Relaxed structures: amorphous Ge44Se34Te22

A learned potential made each cell by melting and quenching, and DFT then relaxed it at 0 K.

A cell of the glass, with its volume free (Ge44Se34Te22), relaxed in r2SCAN+rVV10:
100
Lattice="14.3037 0 0 0 14.3037 0 0 0 14.3037" pbc="T T T"
Se 11.658 8.117 0.103
Ge 10.676 13.222 0.364
Se 7.162 2.463 0.495
Ge 6.384 11.436 0.616
Te 8.351 9.529 0.79
Ge 13.504 11.041 0.818
Se 8.798 5.929 0.93
Ge 9.304 3.614 1.134
Ge 4.731 7.544 1.12
Ge 13.931 8.458 1.083
Se 0.872 12.715 1.347
Te 4.294 14.115 1.276
Ge 4.966 3.805 1.431
Se 12.094 0.669 1.701
Ge 10.915 6.691 1.781
Se 2.767 6.301 1.869
Se 8.029 13.136 2.063
Ge 6.578 0.769 2.19
Se 12.589 5.035 2.167
Te 11.481 11.277 2.641
Te 1.868 2.726 2.79
Ge 6.433 8.24 3.019
Se 5.306 10.554 2.95
Se 6.39 5.017 3.072
Te 1.867 9.892 3.077
Se 9.615 2.731 3.262
Ge 12.709 8.938 3.473
Ge 12.16 13.6 3.727
Se 3.551 13.449 3.783
Ge 2.482 7.489 3.912
Se 10.632 7.77 3.88
Ge 6.857 12.075 4.011
Ge 11.502 4.059 4.084
Ge 1.882 0.778 4.54
Te 6.344 1.592 4.624
Se 8.554 10.618 4.786
Ge 2.595 4.193 4.866
Se 13.092 2.54 5.045
Ge 4.961 5.144 4.959
Se 4.639 7.607 5.019
Ge 0.031 13.384 4.962
Ge 0.71 10.942 5.154
Se 1.131 6.09 5.277
Te 10.184 14.203 5.305
Ge 5.481 13.567 5.581
Se 13.317 9.379 5.758
Te 8.6 6.305 6.131
Ge 10.447 4.402 6.328
Ge 11.413 1.843 6.708
Te 2.355 2.315 6.661
Ge 6.563 4.906 6.944
Te 2.518 10.842 6.97
Ge 8.229 10.845 7.128
Te 13.795 13.867 7.469
Te 12.615 5.429 7.614
Se 10.364 10.061 7.691
Te 7.443 2.579 7.762
Te 7.782 13.344 7.75
Se 6.315 9.703 7.909
Se 3.897 14.072 8.4
Ge 0.851 11.927 8.663
Te 5.601 6.081 9.081
Ge 7.377 8.006 9.304
Ge 9.869 8.441 9.362
Ge 12.071 7.263 9.545
Ge 5.782 12.987 9.458
Se 13.457 10.679 9.639
Ge 9.7 4.53 9.741
Te 11.1 2.061 9.844
Ge 0.219 8.44 9.785
Te 3.078 8.925 9.849
Te 2.449 5.046 9.996
Ge 6.219 2.934 10.131
Ge 13.116 4.057 10.085
Ge 2.296 13.416 10.055
Ge 3.421 2.533 10.153
Te 0.904 1.243 10.755
Se 6.697 0.539 10.886
Ge 5.231 10.985 11.055
Se 11.465 5.615 11.289
Se 10.335 9.697 11.409
Se 6.757 8.128 11.637
Se 8.189 3.826 11.699
Se 3.481 12.743 12.065
Ge 9.99 2.217 12.235
Ge 2.464 8.214 12.237
Se 7.322 11.878 12.247
Se 0.112 8.281 12.312
Ge 2.742 5.747 12.494
Ge 8.264 9.71 12.515
Se 4.041 2.454 12.629
Ge 5.131 0.246 12.815
Se 9.327 0.108 12.99
Se 12.565 12.236 13.195
Ge 1.684 1.794 13.413
Te 0.821 4.366 13.607
Te 5.277 5.628 13.619
Se 11.196 3.305 13.961
Te 3.756 9.592 14.058
Ge 13.851 14.247 14.235

A cell of the glass, with its volume free (Ge44Se34Te22), relaxed in r2SCAN+rVV10:
100
Lattice="14.174 0 0 0 14.174 0 0 0 14.174" pbc="T T T"
Se 1.601 10.776 0.231
Ge 2.152 7.316 0.313
Ge 1.262 13.517 0.34
Ge 14.132 4.218 0.408
Te 7.349 3.125 0.537
Ge 9.846 11.201 0.591
Te 12.055 8.495 0.759
Ge 13.964 1.61 0.885
Ge 12.27 11.933 0.916
Se 8.636 6.988 1.083
Se 11.693 0.27 1.455
Se 11.219 4.06 1.459
Se 5.136 9.764 1.541
Se 4.791 13.476 1.556
Ge 7.363 5.196 2.148
Se 0.126 5.881 2.246
Ge 11.857 6.361 2.332
Ge 3.161 8.837 2.524
Se 5.179 5.874 2.651
Te 8.836 9.909 2.672
Ge 4.829 1.561 2.823
Ge 7.197 12.938 2.89
Ge 9.252 2.269 3.174
Se 2.075 10.968 3.327
Te 0.101 2.407 3.387
Ge 12.083 11.436 3.39
Ge 3.858 12.518 3.508
Ge 12.474 0.63 3.75
Se 7.02 1.06 4.053
Se 12.76 9.253 4.288
Te 8.588 4.676 4.414
Se 13.712 12.888 4.351
Te 9.639 11.882 4.464
Se 3.252 0.403 4.584
Ge 10.505 6.939 4.557
Se 5.763 11.695 4.709
Se 2.621 4.343 5.051
Ge 1.225 6.429 5.074
Te 3.484 8.138 5.145
Ge 5.475 6.266 5.167
Se 7.028 8.292 5.291
Te 10.582 1.235 5.367
Se 12.233 5.402 5.439
Ge 5.499 13.933 6.149
Ge 1.916 12.318 6.33
Ge 12.936 9.87 6.59
Ge 8.908 7.662 6.811
Se 13.764 2.792 6.933
Te 5.419 2.623 7.06
Ge 1.656 3.917 7.154
Ge 6.257 9.8 7.247
Se 11.87 11.788 7.35
Se 0.987 10.113 7.485
Ge 12.737 6.118 7.616
Te 7.987 13.501 7.822
Se 0.562 13.872 7.843
Se 1.037 6.189 7.861
Se 3.947 12.699 7.931
Ge 5.113 5.659 8.013
Se 11.947 8.288 8.101
Te 7.807 5.628 8.238
Se 8.477 9.587 8.392
Ge 3.27 2.708 8.607
Ge 2.666 0.318 8.947
Ge 6.822 1.371 8.959
Te 4.681 8.202 8.962
Ge 13.793 11.773 9.002
Te 11.673 0.589 9.257
Ge 13.087 2.784 9.255
Te 11.52 4.834 9.5
Ge 6.643 12.369 10.001
Se 8.313 2.83 10.105
Ge 7.274 7.81 10.079
Te 4.244 4.219 10.466
Se 5.476 0.403 10.648
Se 2.663 11.396 10.693
Se 0.762 2.704 10.772
Ge 9.737 1.113 10.94
Te 10.64 11.409 11.06
Te 13.77 8.871 11.198
Ge 2.148 13.712 11.202
Ge 1.584 5.126 11.268
Ge 8.653 13.077 11.453
Se 10.098 7.691 11.721
Se 6.742 5.847 12.027
Te 6.841 9.81 12.234
Ge 0.863 10.875 12.151
Te 13.867 13.284 12.205
Te 3.624 8.223 12.418
Se 11.049 2.368 12.53
Se 13.155 5.466 12.714
Ge 9.407 9.814 12.715
Ge 8.861 6.106 13.008
Se 3.156 0.28 13.175
Ge 13.999 7.584 13.479
Ge 4.106 10.77 13.601
Ge 9.722 3.898 13.777
Te 2.602 4.69 13.866
Ge 5.947 7.707 13.851
Te 8.197 13.153 14.066

A cell of the glass, with its volume free (Ge44Se34Te22), relaxed in r2SCAN+rVV10:
100
Lattice="14.3035 0 0 0 14.3035 0 0 0 14.3035" pbc="T T T"
Ge 11.969 6.773 0.01
Ge 6.407 5.424 0.119
Se 13.313 10.397 0.459
Se 6.878 10.482 0.69
Te 2.85 9.681 0.875
Ge 5.299 8.735 0.963
Te 4.033 1.519 1.052
Se 0.273 13.956 1.089
Ge 7.027 1.684 1.32
Ge 12.203 3.152 1.253
Se 8.463 5.626 1.261
Te 10.263 1.397 1.434
Ge 0.296 2.098 1.394
Ge 2.807 13.34 1.443
Ge 8.986 9.436 1.508
Se 9.818 11.878 1.585
Se 1.04 5.391 1.664
Se 5.055 4.684 1.882
Ge 10.917 7.097 2.409
Ge 2.382 2.288 2.935
Se 7.211 14.101 2.884
Se 11.671 4.625 3.147
Ge 5.713 7.652 3.146
Ge 7.08 5.478 3.362
Ge 13.805 5.761 3.443
Se 13.036 7.958 3.472
Ge 2.432 4.752 3.567
Ge 10.877 12.413 3.849
Ge 10.823 0.636 3.891
Ge 8.502 9.623 4.049
Te 13.245 11.433 4.039
Ge 3.64 6.879 4.205
Te 13.28 1.424 4.299
Te 2.745 0.14 4.362
Te 5.964 9.817 4.632
Se 2.018 8.623 4.755
Ge 7.151 0.959 4.935
Se 5.625 2.821 5.094
Te 9.298 7.211 5.064
Se 9.341 1.922 5.306
Se 0.668 4.856 5.26
Se 9.446 11.396 5.429
Ge 0.336 13.717 5.496
Ge 13.636 9.665 6.214
Te 6.537 13.227 6.417
Te 4.412 6.243 6.607
Ge 11.388 8.138 6.557
Ge 2.608 8.085 7.013
Te 12.358 3.405 7.232
Ge 4.727 2.468 7.316
Ge 7.204 8.453 7.318
Ge 12.731 13.206 7.441
Se 2.461 2.994 7.51
Ge 1.48 0.722 7.564
Ge 11.613 5.881 7.857
Se 3.642 9.991 7.995
Ge 5.146 0.215 8.149
Se 13.676 11.099 8.148
Ge 9.851 2.682 8.295
Se 6.332 3.877 8.428
Se 9.281 5.293 8.366
Se 0.769 7.481 8.381
Se 6.758 10.75 8.411
Te 10.158 13.412 8.552
Se 3.1 13.502 8.646
Te 9.759 8.638 8.721
Ge 8.982 11.133 9.072
Te 13.86 0.4 9.502
Se 6.938 0.332 9.811
Ge 13.085 3.118 9.911
Te 6.396 7.536 9.932
Ge 4.022 8.801 10.046
Se 12.415 6.081 10.091
Ge 5.406 5.111 10.223
Te 2.834 5.035 10.567
Ge 1.862 7.578 10.629
Se 10.726 2.568 10.705
Ge 10.19 5.162 10.85
Se 12.18 10.033 10.865
Se 3.84 1.78 11.299
Se 1.182 10.792 11.388
Ge 9.496 13.905 11.353
Se 8.607 11.376 11.501
Se 4.922 10.406 11.587
Ge 6.082 1.386 11.754
Te 6.997 4.018 12.153
Ge 10.437 10.111 12.442
Ge 13.805 9.591 12.552
Te 11.878 13.779 12.701
Ge 0.779 13.99 12.797
Ge 3.022 10.925 12.887
Te 0.005 7.102 12.956
Te 9.704 7.715 13.043
Te 0.826 2.536 13.053
Ge 3.398 3.462 13.082
Se 3.291 13.271 13.119
Se 5.459 7.287 13.349
Se 11.767 4.418 13.586
Te 7.057 14.161 13.591
Ge 11.427 11.666 14.069

A cell of the glass, with its volume free (Ge44Se34Te22), relaxed in r2SCAN+rVV10:
100
Lattice="14.2293 0 0 0 14.2293 0 0 0 14.2293" pbc="T T T"
Te 8.433 6.084 0.036
Ge 8.521 2.742 0.433
Ge 14.078 1.899 0.538
Se 2.857 8.143 0.489
Ge 1.379 12.69 0.513
Ge 0.57 6.845 0.662
Se 5.976 3.012 0.862
Se 9.174 0.08 0.976
Ge 3.977 6.125 0.97
Ge 6.901 13.31 1.03
Te 3.124 0.421 1.124
Se 13.375 13.749 1.203
Se 13.424 9.494 1.448
Te 7.394 10.725 1.414
Te 11.957 5.889 1.609
Te 1.988 4.643 1.823
Ge 1.565 10.508 1.89
Ge 11.19 3.514 2.563
Se 13.639 2.688 2.981
Ge 5.873 3.934 3.028
Se 5.38 6.325 2.983
Se 6.39 0.013 3.258
Te 4.322 10.942 3.324
Te 10.574 11.078 3.506
Ge 3.938 13.681 3.521
Ge 13.145 0.378 3.571
Ge 12.955 9.988 3.673
Se 8.985 7.422 3.977
Se 0.551 11.532 4.033
Se 10.733 0.595 4.199
Se 7.891 3.505 4.157
Te 3.853 2.73 4.261
Ge 3.064 5.425 4.368
Ge 6.732 12.05 4.702
Se 12.813 7.94 4.916
Se 2.521 8.373 5.119
Te 11.205 4.469 5.233
Ge 8.735 5.49 5.325
Ge 2.666 10.806 5.443
Ge 10.686 12.781 5.508
Ge 9.73 8.943 5.811
Ge 14.15 14.08 5.871
Ge 0.518 7.864 6.318
Se 7.225 9.416 6.322
Ge 2.645 13.535 6.257
Ge 10.697 2.065 6.412
Te 0.822 5.268 6.516
Se 5.282 13.142 6.498
Se 13.223 2.018 6.693
Ge 5.218 2.449 6.693
Se 12.619 12.41 6.809
Te 8.487 13.364 6.817
Se 5 4.917 7.087
Te 2.645 1.866 7.487
Ge 4.473 11.068 7.617
Ge 7.985 5.995 7.733
Se 10.33 7.062 7.721
Ge 7.761 10.982 7.98
Ge 2.956 5.586 8.104
Te 3.648 8.066 8.439
Te 14.055 9.344 8.392
Te 8.534 3.485 8.695
Se 2.515 12.415 8.666
Se 9.905 10.745 8.942
Ge 13.668 2.09 9.202
Te 12.544 4.652 9.306
Ge 3.326 0.319 9.545
Ge 9.76 8.478 9.536
Se 6.034 11.145 9.564
Te 5.843 0.826 9.757
Se 11.42 0.958 9.863
Se 2.344 4.44 10.086
Se 7.676 7.682 10.327
Se 12.562 11.937 10.475
Ge 0.756 8.163 10.568
Ge 0.35 5.664 10.692
Ge 10.642 3.206 10.786
Te 3.283 8.214 11.138
Ge 8.179 4.555 11.295
Se 5.681 4.944 11.371
Se 11.245 8.13 11.361
Te 1.957 0.907 11.677
Te 7.901 12.582 11.816
Ge 12.404 14.116 11.926
Ge 12.199 10.231 11.992
Ge 5.324 2.044 12.117
Ge 1.498 12.465 12.168
Se 7.952 2.126 12.281
Se 0.049 9.228 12.647
Ge 8.007 8.202 12.664
Te 4.032 11.689 12.76
Se 0.351 4.903 12.937
Ge 10.078 13.468 13.039
Ge 11.99 5.142 13.225
Se 5.736 8.38 13.308
Ge 8.586 10.561 13.334
Ge 5.864 5.95 13.53
Ge 5.092 13.972 13.525
Te 11.611 2.485 13.679
Se 10.926 11.114 13.927

A cell of the glass, with its volume free (Ge44Se34Te22), relaxed in r2SCAN+rVV10:
100
Lattice="14.2534 0 0 0 14.2534 0 0 0 14.2534" pbc="T T T"
Te 10.434 11.034 0.018
Ge 1.192 5.606 0.137
Se 1.124 13.725 0.161
Se 7.831 3.93 0.413
Te 0.901 2.972 0.511
Ge 11.262 5.249 0.64
Se 9.632 7.068 0.838
Ge 5.651 2.928 0.858
Te 8.009 13.9 1.045
Te 10.958 2.737 1.21
Ge 7.076 6.343 1.269
Se 3.747 8.423 1.385
Se 4.441 12.675 1.419
Te 4.166 4.925 1.688
Te 7.152 9.766 1.792
Ge 10.61 13.182 1.788
Ge 1.433 7.827 1.957
Ge 3.141 0.652 2.066
Se 12.917 5.772 2.251
Te 13.39 11.509 2.296
Ge 13.313 3.294 2.506
Ge 6.619 12.173 2.508
Ge 1.195 10.165 3.101
Te 5.992 1.714 3.194
Ge 11.413 9.881 3.202
Ge 10.346 7.421 3.256
Ge 3.097 11.753 3.254
Se 9.934 11.801 3.844
Ge 4.392 3.673 3.933
Ge 10.2 1.926 4.021
Se 2.141 13.811 3.992
Se 1.583 6.651 4.139
Te 9.117 4.403 4.317
Te 8.133 8.513 4.323
Se 2.139 3.027 4.377
Se 6.469 12.567 4.834
Ge 11.518 13.64 4.888
Ge 4.506 11.231 5.22
Te 12.622 2.46 5.386
Te 4.96 8.627 5.37
Te 12.18 8.723 5.516
Se 5.151 5.2 5.565
Ge 2.44 8.157 5.817
Te 1.095 10.443 5.878
Se 9.463 0.497 6.217
Ge 10.879 5.451 6.28
Ge 2.044 3.37 6.747
Ge 7.944 4.484 6.817
Se 12.751 12.601 6.828
Ge 2.997 12.206 6.988
Te 8.796 7.082 7.056
Ge 11.557 10.602 7.161
Ge 11.029 1.845 7.425
Se 0.513 5.065 7.375
Te 9.022 11.002 7.412
Te 0.945 1.181 7.526
Ge 4.279 4.073 7.486
Se 5.752 2.191 7.567
Ge 1.945 6.889 8.029
Se 10.091 3.9 8.245
Se 6.208 13.102 8.406
Se 3.368 10.392 8.647
Se 12.5 6.991 8.98
Te 4.214 6.135 9.066
Ge 12.101 9.312 9.227
Se 11.729 0.447 9.319
Ge 4.96 0.688 9.266
Ge 2.491 0.792 9.547
Ge 5.163 11.408 9.77
Ge 8.844 10.812 9.981
Ge 0.407 7.423 10.071
Se 0.055 9.888 10.149
Te 6.724 9.437 10.414
Te 0.945 13.191 10.483
Se 2.703 2.791 10.857
Se 10.551 9.453 11.021
Se 6.127 4.317 11.125
Se 12.706 3.589 11.228
Ge 11.257 1.72 11.256
Ge 5.01 2.216 11.311
Se 8.877 12.816 11.31
Se 8.892 1.873 11.533
Te 9.485 6.128 11.484
Se 3.31 8.866 11.687
Se 4.787 12.641 11.731
Ge 11.438 12.231 12.012
Ge 8.194 4.022 12.228
Ge 11.848 5.45 12.465
Ge 14.045 6.651 12.507
Ge 13.653 10.767 12.454
Ge 0.308 1.045 12.621
Ge 1.603 12.01 12.794
Se 12.054 0.285 13.038
Se 3.179 5.392 12.955
Ge 3.828 10.822 13.209
Se 6.491 7.326 13.297
Ge 4.136 7.514 13.443
Se 5.163 1.244 13.494
Ge 7.873 11.651 13.499
Te 13.508 8.707 14.035

A cell of the glass, with its volume free (Ge44Se34Te22), relaxed in r2SCAN+rVV10:
100
Lattice="14.2907 0 0 0 14.2907 0 0 0 14.2907" pbc="T T T"
Se 0.443 12.452 0.145
Se 1.571 1.765 0.239
Ge 2.538 7.432 0.271
Ge 13.142 8.244 0.74
Se 5.213 4.901 1.149
Ge 13.365 14.064 1.315
Te 9.846 9.428 1.626
Ge 8.985 6.914 1.827
Te 7.722 13.163 1.836
Ge 10.362 3.334 1.963
Te 0.598 6.586 2.038
Ge 5.978 8.921 1.987
Te 4.269 0.979 2.196
Se 11.82 12.464 2.157
Ge 3.205 11.812 2.34
Te 7.992 2.484 2.429
Te 3.436 8.997 2.573
Ge 7.628 10.678 2.648
Ge 13.425 10.626 2.724
Se 11.872 1.888 3.023
Te 10.873 5.647 3.095
Se 6.947 7.027 3.109
Ge 0.466 14.238 3.458
Se 1.153 3.489 3.602
Ge 5.9 13.805 3.633
Se 1.127 11.976 3.936
Ge 2.371 1.421 3.956
Se 4.889 11.764 4.242
Ge 9.199 0.749 4.284
Ge 10.164 8.82 4.377
Se 12.1 10.279 4.902
Te 3.646 5.657 5.021
Se 8.28 10.508 4.971
Ge 10.336 12.27 4.952
Se 7.636 4.447 5.068
Ge 12.32 2.848 5.305
Ge 5.619 2.905 5.299
Se 6.951 0.525 5.541
Ge 1.298 4.716 5.664
Te 13.444 0.342 5.767
Te 13.754 6.609 5.812
Te 3.248 0.73 6.256
Se 3.042 9.366 6.341
Te 9.972 2.143 6.583
Ge 4.081 7.319 6.933
Se 6.53 7.561 6.906
Se 10.244 6.523 7.122
Ge 7.085 5.023 7.242
Se 10.566 12.383 7.421
Ge 12.256 4.962 7.519
Ge 1 1.126 7.686
Se 0.953 3.626 7.733
Se 5.466 3.442 7.795
Te 5.358 12.452 7.795
Ge 11.396 0.269 8.051
Se 13.336 9.504 8.178
Ge 3.641 10.556 8.326
Ge 0.314 7.325 8.449
Se 8.451 10.266 8.369
Ge 8.89 5.471 8.81
Se 1.85 11.929 9.011
Ge 6.937 8.591 9.137
Se 3.701 6.689 9.174
Ge 11.158 8.309 9.224
Se 7.915 0.318 9.553
Ge 4.533 8.839 9.858
Te 12.691 6.124 10.018
Ge 0.306 10.396 10.08
Ge 6.121 13.121 10.184
Ge 10.128 13.54 10.315
Te 9.661 3.584 10.392
Ge 7.084 2.647 10.459
Se 8.191 7.056 10.453
Ge 9.06 11.22 10.5
Te 3.212 1.929 10.607
Ge 0.65 0.031 10.704
Te 12.976 12.327 10.833
Ge 1.293 8.391 11.4
Te 13.199 1.929 11.517
Se 6.928 11.423 11.645
Ge 4.819 0.207 11.753
Se 5.7 5.214 11.874
Se 3.524 9.372 11.897
Te 10.404 9.492 11.913
Te 1.453 5.371 12.283
Ge 2.586 3.139 12.875
Te 6.659 1.586 13.14
Te 10.219 13.486 13.129
Ge 1.601 14.039 13.079
Ge 12.039 11.333 13.216
Se 3.765 13.002 13.211
Ge 4.914 3.597 13.467
Se 12.247 6.621 13.47
Ge 12.113 1.036 13.694
Se 0.892 9.228 13.706
Se 10.853 3.066 13.927
Ge 6.468 6.225 13.893
Se 6.288 8.598 13.922
Se 8.79 5.791 14.039
Ge 13.799 4.91 14.283
